Relaxed structures: P4/mmm MnPd(110) on P63/mmc NiAs(10-11)

3 cells of MnPd(110) on 2 of NiAs(10-11), with [001] along [1-210]; the film is strained by −0.2% and −2.3% in the plane and +1.4% along its normal. The learned potential PET-MAD placed the film on the substrate, for up to three pairs of terminations. DFT then relaxed up to 6 Å on each side of the interface, with the rest of the substrate held and the rest of the film rigid, and the same atoms of each slab alone.

The interface (20 As, 18 Mn, 20 Ni and 18 Pd atoms), relaxed in r2SCAN+rVV10:
76
Lattice="3.5935 0 0 0 11.7773 0 0 0 38.4" pbc="T T F"
Ni 1.798 3.831 7.497
Ni 0.001 9.72 7.497
As 0.002 0.102 7.923
As 1.799 5.99 7.923
Ni 1.799 1.499 8.442
Ni 0.002 7.388 8.442
As 3.593 3.025 8.533
As 1.796 8.914 8.533
Ni 3.589 5.223 9.6
Ni 1.792 11.112 9.6
As 1.798 1.429 10.777
As 0.002 7.318 10.777
Ni 0.003 3.084 10.934
Ni 1.799 8.973 10.934
As 1.797 4.699 11.132
As 0 10.588 11.132
Ni 0 0.955 12.251
Ni 1.797 6.843 12.251
As 0 3.112 13.351
As 1.797 9.001 13.351
Ni 1.797 4.721 13.572
Ni 0 10.61 13.572
As 1.797 0.442 13.792
As 0 6.331 13.792
Ni 1.797 2.595 14.924
Ni 0 8.479 14.885
As 1.797 4.763 15.982
As 0 10.623 15.994
Ni 1.797 0.455 16.221
Ni 0 6.364 16.203
As 0 2.045 16.497
As 1.797 7.968 16.46
Ni 0 4.219 17.511
Ni 1.797 10.111 17.549
As 1.796 0.471 18.709
As 0 6.38 18.66
Ni 1.797 7.889 18.843
Ni 3.593 2.022 18.901
As 1.797 3.69 19.072
As 0 9.554 19.101
Mn 1.797 5.795 20.782
Pd 0 11.688 20.834
Mn 1.797 1.856 21.026
Pd 0 7.751 21.008
Mn 1.797 9.728 21.026
Pd 0.001 3.796 21.082
Pd 0.001 1.823 23.046
Mn 1.797 3.827 23.027
Pd 0 5.789 23.001
Mn 1.797 7.731 22.993
Pd 0 9.726 23.027
Mn 1.797 11.673 22.968
Pd 0 3.822 25.05
Mn 1.797 5.785 25.044
Pd 0 7.747 25.04
Mn 1.797 1.853 25.06
Mn 1.797 9.707 25.052
Pd 0 11.662 25.053
Pd 0.001 1.857 27.081
Mn 1.797 3.82 27.081
Pd 0.001 5.783 27.081
Mn 1.797 7.746 27.081
Pd 0.001 9.709 27.081
Mn 1.797 11.672 27.081
Mn 1.797 1.857 29.118
Pd 0.001 3.82 29.118
Mn 1.797 5.783 29.118
Pd 0.001 7.746 29.118
Mn 1.797 9.709 29.118
Pd 0.001 11.672 29.118
Pd 0.001 1.857 31.154
Mn 1.797 3.82 31.154
Pd 0.001 5.783 31.154
Mn 1.797 7.746 31.154
Pd 0.001 9.709 31.154
Mn 1.797 11.672 31.154

The strained slab of P4/mmm MnPd(110) alone (18 Mn and 18 Pd atoms), relaxed in r2SCAN+rVV10:
36
Lattice="3.5935 0 0 0 11.7773 0 0 0 24" pbc="T T F"
Mn 1.801 2.047 6.88
Mn 1.801 5.973 6.88
Mn 1.801 9.899 6.88
Pd 0.004 0.084 6.988
Pd 0.004 4.01 6.988
Pd 0.004 7.935 6.988
Mn 1.801 0.083 8.938
Mn 1.801 4.009 8.938
Mn 1.801 7.935 8.938
Pd 0.005 2.046 8.958
Pd 0.005 5.972 8.958
Pd 0.005 9.898 8.958
Pd 0.004 0.084 10.982
Mn 1.801 2.046 10.984
Pd 0.004 4.009 10.982
Mn 1.801 5.972 10.984
Pd 0.004 7.935 10.982
Mn 1.801 9.898 10.984
Mn 1.801 0.084 13.018
Pd 0.004 2.047 13.018
Mn 1.801 4.01 13.018
Pd 0.004 5.972 13.018
Mn 1.801 7.935 13.018
Pd 0.004 9.898 13.018
Pd 0.004 0.084 15.055
Mn 1.801 2.047 15.055
Pd 0.004 4.01 15.055
Mn 1.801 5.972 15.055
Pd 0.004 7.935 15.055
Mn 1.801 9.898 15.055
Mn 1.801 0.084 17.092
Pd 0.004 2.047 17.092
Mn 1.801 4.01 17.092
Pd 0.004 5.972 17.092
Mn 1.801 7.935 17.092
Pd 0.004 9.898 17.092

The interface (20 As, 18 Mn, 20 Ni and 18 Pd atoms), relaxed in r2SCAN+rVV10:
76
Lattice="3.5935 0 0 0 11.7773 0 0 0 38.4" pbc="T T F"
As 3.592 0.065 7.385
As 1.795 5.954 7.385
Ni 1.795 1.597 7.838
As 3.592 3.06 7.777
Ni 3.592 7.486 7.838
As 1.796 8.949 7.777
Ni 3.59 5.225 8.888
Ni 1.793 11.114 8.888
As 1.798 1.436 10.096
As 0.001 7.325 10.096
Ni 0.001 3.064 10.227
Ni 1.798 8.953 10.227
As 1.796 4.718 10.389
As 3.593 10.607 10.389
Ni 3.592 0.958 11.604
Ni 1.795 6.847 11.604
As 0 3.112 12.648
As 1.797 9.001 12.648
Ni 1.797 4.721 12.868
Ni 0 10.61 12.868
As 1.797 0.442 13.089
As 0 6.331 13.089
Ni 1.797 2.596 14.186
Ni 0 8.488 14.175
As 1.796 4.744 15.304
As 3.593 10.598 15.349
Ni 1.796 0.429 15.477
Ni 3.593 6.348 15.483
As 0 2.07 15.7
As 1.796 8.01 15.676
Ni 0 4.218 16.828
Ni 1.796 10.152 16.947
As 1.796 0.555 17.909
As 3.593 6.375 17.928
Ni 1.796 7.946 18.024
Ni 3.593 2.089 18.087
As 1.796 3.564 18.418
As 3.593 9.362 18.561
Ni 0 11.592 19.134
Ni 1.796 5.761 19.152
Mn 1.796 7.839 20.704
Pd 3.593 1.929 20.837
Mn 1.796 3.903 20.926
Mn 1.796 11.766 20.885
Pd 3.593 5.875 21.008
Pd 3.593 9.791 21.006
Mn 1.796 1.936 22.877
Mn 1.796 5.87 22.931
Pd 3.593 7.835 22.943
Mn 1.796 9.78 22.945
Pd 3.593 11.765 22.945
Pd 3.593 3.876 22.95
Pd 3.593 1.934 24.974
Mn 1.796 3.896 24.956
Pd 3.593 5.858 24.973
Mn 1.796 7.822 24.955
Pd 3.593 9.794 24.98
Mn 1.796 11.755 24.956
Mn 1.796 1.937 26.996
Pd 3.593 3.9 26.996
Mn 1.796 5.863 26.996
Pd 3.593 7.825 26.996
Mn 1.796 9.788 26.996
Pd 3.593 11.751 26.996
Pd 3.593 1.937 29.033
Mn 1.796 3.9 29.033
Pd 3.593 5.863 29.033
Mn 1.796 7.825 29.033
Pd 3.593 9.788 29.033
Mn 1.796 11.751 29.033
Mn 1.796 1.937 31.07
Pd 3.593 3.9 31.07
Mn 1.796 5.863 31.07
Pd 3.593 7.825 31.07
Mn 1.796 9.788 31.07
Pd 3.593 11.751 31.07
